Relaxed point defects in CaSiO3 (I4/mcm)

Each is one defect in a periodic cell, named by the atoms that it adds and removes. Nearby atoms may have rearranged, and its site needn't be the most stable one. Unless it was free, the lattice is the bulk crystal's, which may come from another functional.

One interstitial H atom (Ca4HO12Si4, net moment 1 μB), relaxed in r2SCAN with the lattice free:
21
Lattice="-5.0751 0.0009 0.0103 0.0009 -5.0751 -0.0104 -0.0147 0.0148 7.2192" pbc="T T T"
O -1.152 -3.706 0.008
O -3.897 -1.375 0.017
H -3.802 -3.8 1.82
O -2.482 -2.475 1.814
Ca -0.101 -2.427 1.828
Ca -2.43 -0.098 1.799
O -0.052 -0.047 1.814
Si -5.075 -5.053 3.64
O -1.384 -3.894 3.61
Si -2.549 -2.526 3.641
O -1.179 -1.349 3.643
O -3.708 -1.142 3.621
O -3.932 -3.67 3.713
O -2.522 -2.502 5.424
Ca -0.014 -2.513 5.44
Ca -2.534 0.007 5.409
O -0.026 -0.005 5.424
O -3.695 -3.907 7.136
Si -5.073 -5.055 7.207
Si -2.547 -2.529 7.207
O -1.366 -1.162 7.204
